Relaxed structures: Fd-3m MgAl2O4(111) on R-3m Al4C3(0001)

2 cells of MgAl2O4(111) on 6 of Al4C3(0001), with [1-10] along [10-10]; the film is strained by +1.2% and +1.2% in the plane and −0.4% along its normal. The learned potential PET-MAD placed the film on the substrate, for up to three pairs of terminations. DFT then relaxed up to 6 Å on each side of the interface, with the rest of the substrate held and the rest of the film rigid, and the same atoms of each slab alone.

The interface (104 Al, 54 C, 16 Mg and 64 O atoms), relaxed in r2SCAN+rVV10:
238
Lattice="0 5.7685 0 -9.9913 0 0 0 0 56" pbc="T T F"
Al -6.662 1.918 6.739
Al -3.332 1.918 6.739
Al -0.002 1.918 6.739
Al -8.328 4.802 6.739
Al -4.997 4.802 6.739
Al -1.667 4.802 6.739
C -8.328 2.879 6.975
C -4.997 2.879 6.975
C -1.667 2.879 6.975
C -6.663 5.763 6.975
C -3.332 5.763 6.975
C -0.002 5.763 6.975
Al -8.324 2.881 8.917
Al -4.994 2.881 8.917
Al -1.663 2.881 8.917
Al -9.989 5.765 8.917
Al -6.659 5.765 8.917
Al -3.328 5.765 8.917
C -6.661 1.919 9.924
C -3.33 1.919 9.924
C 0 1.919 9.924
C -8.326 4.804 9.924
C -4.996 4.804 9.924
C -1.665 4.804 9.924
Al -8.325 0.957 10.905
Al -4.994 0.957 10.905
Al -1.664 0.957 10.905
Al -9.99 3.841 10.905
Al -6.66 3.841 10.905
Al -3.329 3.841 10.905
C -8.326 0.961 12.814
C -4.996 0.961 12.814
C -1.665 0.961 12.814
C -6.661 3.846 12.814
C -3.33 3.846 12.814
C 0 3.846 12.814
Al -6.661 1.923 13.152
Al -3.33 1.923 13.152
Al 0 1.923 13.152
Al -8.326 4.807 13.152
Al -4.996 4.807 13.152
Al -1.665 4.807 13.152
Al -8.326 0.961 14.97
Al -4.996 0.961 14.97
Al -1.665 0.961 14.97
Al -6.661 3.846 14.97
Al -3.33 3.846 14.97
Al 0 3.846 14.97
C -6.661 1.923 15.307
C -3.33 1.923 15.307
C 0 1.923 15.307
C -8.326 4.807 15.307
C -4.996 4.807 15.307
C -1.665 4.807 15.307
Al -6.661 1.923 17.22
Al -3.33 1.923 17.22
Al 0 1.923 17.22
Al -8.326 4.807 17.22
Al -4.996 4.807 17.22
Al -1.665 4.807 17.22
C -8.326 0.961 18.211
C -4.996 0.961 18.211
C -1.665 0.961 18.211
C -6.661 3.846 18.211
C -3.33 3.846 18.211
C 0 3.846 18.211
Al -6.661 0 19.202
Al -3.33 0 19.202
Al 0 0 19.202
Al -8.326 2.884 19.202
Al -4.996 2.884 19.202
Al -1.665 2.884 19.202
C -6.661 0 21.114
C -3.33 0 21.114
C 0 0 21.114
C -8.326 2.884 21.114
C -4.996 2.884 21.114
C -1.665 2.884 21.114
Al -8.326 0.961 21.451
Al -4.996 0.961 21.451
Al -1.665 0.961 21.451
Al -6.661 3.846 21.451
Al -3.33 3.846 21.451
Al 0 3.846 21.451
Al -6.661 0 23.27
Al -3.33 0 23.27
Al 0 0 23.27
Al -8.326 2.884 23.27
Al -4.996 2.884 23.27
Al -1.665 2.884 23.27
C -8.326 0.961 23.607
C -4.996 0.961 23.607
C -1.665 0.961 23.607
C -6.661 3.846 23.607
C -3.33 3.846 23.607
C 0 3.846 23.607
Al -8.341 0.919 25.52
Al -1.656 0.944 25.525
Al -4.974 1.021 25.538
Al -9.97 3.84 25.497
Al -6.699 3.904 25.517
Al -3.293 3.867 25.52
C -6.656 0.02 26.549
C -8.344 2.914 26.458
C -1.65 2.89 26.47
C -9.972 5.743 26.484
C -3.314 0.034 26.562
C -4.974 2.938 26.556
Al -6.775 2.004 27.443
Al -4.979 4.855 27.436
Al -9.983 1.916 27.498
Al -3.21 1.997 27.526
Al -1.519 4.742 27.549
Al -8.444 4.746 27.616
C 0 1.944 29.348
C -6.753 2.016 29.345
Al -6.731 0.121 29.438
Al -5.049 2.828 29.418
C -4.972 4.853 29.419
Al -3.161 0.019 29.464
C -3.303 1.968 29.476
C -1.553 4.788 29.462
C -8.331 4.834 29.551
Al -0.001 0.154 30.035
Al -8.454 2.858 30.047
Al -1.51 2.88 30.067
Al -4.958 4.848 31.324
Mg -3.413 1.956 31.681
Mg -8.199 4.899 31.752
O -9.353 0.565 32.028
O -1.561 2.256 31.957
O -8.971 3.2 31.959
O -4.203 0.357 32.286
O -4.254 3.548 32.287
O -6.417 4.872 32.306
O -6.565 1.933 32.404
O -1.69 4.931 32.356
Al -8.289 1.96 33.137
Al -0.823 3.471 33.144
Al -0.802 0.542 33.177
Al -5.822 0.567 33.422
Al -5.827 3.359 33.405
Al -3.234 4.881 33.398
O -9.976 2.01 34.081
O -4.952 4.864 34.323
O -0.13 4.857 34.337
O -2.34 0.439 34.405
O -7.424 0.687 34.403
O -7.395 3.257 34.409
O -2.358 3.593 34.414
O -5.14 1.969 34.48
Mg -8.314 4.85 35.048
Mg -3.278 2.009 35.063
Al -1.6 4.877 35.618
Al -6.668 1.987 35.653
Mg -9.965 1.993 36.121
Mg -4.963 4.875 36.266
O -0.9 0.391 36.845
O -5.893 0.707 36.847
O -8.112 1.992 36.846
O -5.895 3.275 36.845
O -0.898 3.591 36.847
O -3.116 4.877 36.846
O -3.304 1.991 36.964
O -8.3 4.875 36.964
Al -7.467 0.549 37.939
Al -2.47 0.55 37.94
Al -4.969 1.99 37.94
Al -7.465 3.434 37.94
Al -2.472 3.433 37.939
Al -9.965 4.875 37.94
O -6.633 1.99 38.916
O -1.638 4.875 38.916
O -9.039 0.391 39.034
O -4.041 0.708 39.035
O -1.824 1.991 39.035
O -4.044 3.275 39.034
O -9.037 3.592 39.035
O -6.82 4.875 39.035
Mg -9.964 1.991 39.66
Mg -4.968 4.875 39.66
Al -3.303 1.991 40.257
Al -8.299 4.876 40.257
Mg -6.633 1.991 40.853
Mg -1.637 4.875 40.853
O -7.561 0.391 41.479
O -2.563 0.707 41.48
O -4.782 1.992 41.479
O -2.565 3.275 41.479
O -7.559 3.591 41.48
O -9.777 4.877 41.479
O -9.965 1.991 41.598
O -4.97 4.875 41.598
Al -9.13 0.55 42.574
Al -4.137 0.549 42.573
Al -1.639 1.99 42.574
Al -9.133 3.433 42.573
Al -4.135 3.434 42.574
Al -6.634 4.875 42.574
O -3.303 1.99 43.55
O -8.299 4.875 43.55
O -5.709 0.391 43.667
O -0.711 0.708 43.669
O -8.485 1.991 43.668
O -0.713 3.275 43.667
O -5.706 3.592 43.669
O -3.489 4.875 43.668
Mg -1.637 4.875 44.33
Mg -6.636 1.991 44.375
Al -9.98 1.991 44.904
Al -4.943 4.877 44.88
Mg -3.253 1.993 45.52
Mg -8.352 4.874 45.469
O -4.284 0.416 46.066
O -9.173 0.716 46.076
O -1.413 1.99 46.085
O -9.173 3.263 46.076
O -4.283 3.571 46.069
O -6.512 4.878 46.138
O -1.675 4.873 46.23
O -6.639 1.994 46.417
Al -5.731 0.47 47.19
Al -8.441 1.989 47.165
Al -5.734 3.518 47.19
Al -0.863 0.539 47.312
Al -0.864 3.44 47.312
Al -3.251 4.873 47.341
O -2.454 0.472 48.194
O -9.949 1.99 48.169
O -2.455 3.505 48.194
O -4.981 4.877 48.161
O -0.108 4.873 48.157
O -7.375 0.659 48.499
O -5.088 1.988 48.488
O -7.369 3.332 48.511
Mg -8.411 4.878 48.763
Mg -3.2 1.988 48.864
Al -6.62 1.991 49.25

The strained slab of Fd-3m MgAl2O4(111) alone (32 Al, 16 Mg and 64 O atoms), relaxed in r2SCAN+rVV10:
112
Lattice="0 5.7685 0 -9.9913 0 0 0 0 32" pbc="T T F"
Al -4.975 4.938 7.091
Mg -8.411 4.936 7.415
Mg -3.15 2.054 7.452
O -4.229 0.543 7.681
O -4.224 3.568 7.686
O -6.523 4.935 7.752
O -9.146 0.693 8.051
O -6.62 2.053 8.076
O -1.487 2.052 8.099
O -9.147 3.411 8.05
O -1.656 4.936 8.069
Al -8.35 2.052 8.919
Al -0.74 0.622 8.952
Al -0.739 3.482 8.952
Al -5.869 0.71 9.067
Al -5.871 3.398 9.067
Al -3.12 4.935 9.117
O -4.937 4.938 9.785
O -9.914 2.052 10.033
O -5.068 2.054 10.097
O -2.408 0.447 10.176
O -7.309 0.747 10.181
O -7.309 3.36 10.181
O -2.407 3.658 10.178
O -0.188 4.937 10.161
Mg -3.234 2.052 10.799
Mg -8.34 4.938 10.753
Al -6.651 2.054 11.392
Al -1.599 4.937 11.372
Mg -9.948 2.053 11.944
Mg -4.947 4.938 11.899
O -0.883 0.453 12.589
O -5.877 0.769 12.59
O -8.095 2.055 12.589
O -5.879 3.337 12.589
O -0.881 3.654 12.59
O -3.1 4.939 12.589
O -3.288 2.054 12.708
O -8.283 4.938 12.708
Al -7.451 0.611 13.683
Al -2.453 0.612 13.684
Al -4.953 2.053 13.684
Al -7.449 3.497 13.684
Al -2.455 3.496 13.683
Al -9.948 4.937 13.684
O -6.617 2.053 14.66
O -1.621 4.937 14.66
O -9.023 0.453 14.777
O -4.025 0.77 14.778
O -1.808 2.054 14.778
O -4.027 3.338 14.777
O -9.02 3.655 14.778
O -6.803 4.938 14.778
Mg -9.947 2.054 15.404
Mg -4.952 4.938 15.404
Al -3.286 2.054 16
Al -8.282 4.938 16
Mg -6.616 2.054 16.597
Mg -1.621 4.938 16.597
O -7.544 0.453 17.223
O -2.546 0.769 17.224
O -4.765 2.055 17.223
O -2.548 3.337 17.223
O -7.542 3.654 17.224
O -9.761 4.939 17.223
O -9.949 2.054 17.341
O -4.953 4.938 17.341
Al -9.114 0.612 18.318
Al -4.12 0.611 18.317
Al -1.622 2.053 18.318
Al -9.116 3.496 18.317
Al -4.118 3.497 18.318
Al -6.618 4.937 18.318
O -3.286 2.053 19.293
O -8.282 4.937 19.293
O -5.692 0.453 19.411
O -0.694 0.77 19.412
O -8.469 2.054 19.412
O -0.697 3.338 19.411
O -5.69 3.655 19.412
O -3.473 4.938 19.412
Mg -6.619 2.053 20.119
Mg -1.62 4.938 20.074
Al -9.963 2.054 20.647
Al -4.927 4.939 20.624
Mg -8.335 4.936 21.212
Mg -3.237 2.056 21.264
O -4.268 0.479 21.809
O -9.157 0.779 21.819
O -1.396 2.053 21.828
O -9.156 3.326 21.82
O -4.266 3.633 21.812
O -6.495 4.94 21.882
O -1.659 4.936 21.973
O -6.622 2.057 22.16
Al -5.715 0.533 22.933
Al -8.425 2.051 22.908
Al -5.718 3.58 22.934
Al -0.847 0.601 23.056
Al -0.847 3.503 23.056
Al -3.234 4.936 23.085
O -2.437 0.535 23.937
O -9.932 2.053 23.912
O -2.438 3.568 23.937
O -4.964 4.939 23.905
O -0.092 4.936 23.9
O -7.359 0.721 24.243
O -5.071 2.051 24.232
O -7.352 3.395 24.254
Mg -8.395 4.941 24.507
Mg -3.183 2.051 24.608
Al -6.604 2.053 24.994
